Relaxed structures from a DFT study of the recoil ejection of F from the surface of Si(111), with one Cl on each top Si atom, then modified (Cl replaced by F: 5.2 per nm²)

They can include metastable forms, forms that only their symmetry keeps from distorting, and reference structures, such as a clean host or a free molecule. Many lattices were held, and may come from another functional. Learned potentials proposed many of the starting structures, and made any amorphous part.

A slab (3 Cl, 6 F, 9 H and 54 Si atoms), relaxed in r2SCAN with the first 27 atoms held:
72
Lattice="11.531 0 0 -5.7655 9.9861 0 0 0 24.6" pbc="T T F"
H 1.921 1.11 2
H 5.765 1.11 2
H 9.609 1.11 2
H 0 4.439 2
H 3.843 4.439 2
H 7.687 4.439 2
H -1.922 7.767 2
H 1.921 7.767 2
H 5.765 7.767 2
Si 1.922 1.11 3.495
Si 5.765 1.11 3.495
Si 9.609 1.11 3.495
Si 0 4.438 3.495
Si 3.844 4.438 3.495
Si 7.687 4.438 3.495
Si -1.922 7.767 3.495
Si 1.922 7.767 3.495
Si 5.766 7.767 3.495
Si 0 0 4.28
Si 3.844 0 4.28
Si 7.687 0 4.28
Si -1.922 3.329 4.28
Si 1.922 3.329 4.28
Si 5.766 3.329 4.28
Si -3.844 6.657 4.28
Si 0 6.657 4.28
Si 3.844 6.657 4.28
Si -0.002 0.001 6.629
Si 3.843 0 6.628
Si 7.687 0.002 6.628
Si -1.923 3.328 6.628
Si 1.922 3.33 6.628
Si 5.764 3.33 6.628
Si -3.843 6.659 6.628
Si -0.002 6.659 6.628
Si 3.843 6.657 6.628
Si 0.002 2.221 7.414
Si 3.843 2.218 7.413
Si 7.685 2.221 7.414
Si -1.923 5.546 7.413
Si 1.92 5.55 7.414
Si 5.767 5.55 7.414
Si -3.846 8.878 7.414
Si 0.002 8.879 7.413
Si 3.843 8.875 7.413
Si -0.001 2.219 9.768
Si 3.843 2.22 9.768
Si 7.688 2.219 9.769
Si -1.922 5.549 9.768
Si 1.922 5.548 9.769
Si 5.764 5.548 9.768
Si -3.843 8.876 9.769
Si -0.001 8.876 9.768
Si 3.843 8.878 9.768
Si 1.922 1.11 10.527
Si 5.765 1.109 10.527
Si 9.609 1.109 10.527
Si 0 4.438 10.527
Si 3.844 4.438 10.527
Si 7.687 4.438 10.527
Si -1.922 7.767 10.527
Si 1.922 7.767 10.527
Si 5.765 7.767 10.527
F 1.921 1.11 12.138
F 5.765 1.111 12.139
F -0.001 4.44 12.139
F 7.687 4.438 12.138
F 1.921 7.767 12.138
F 5.765 7.768 12.139
Cl 9.609 1.11 12.586
Cl 3.844 4.439 12.586
Cl -1.922 7.768 12.586
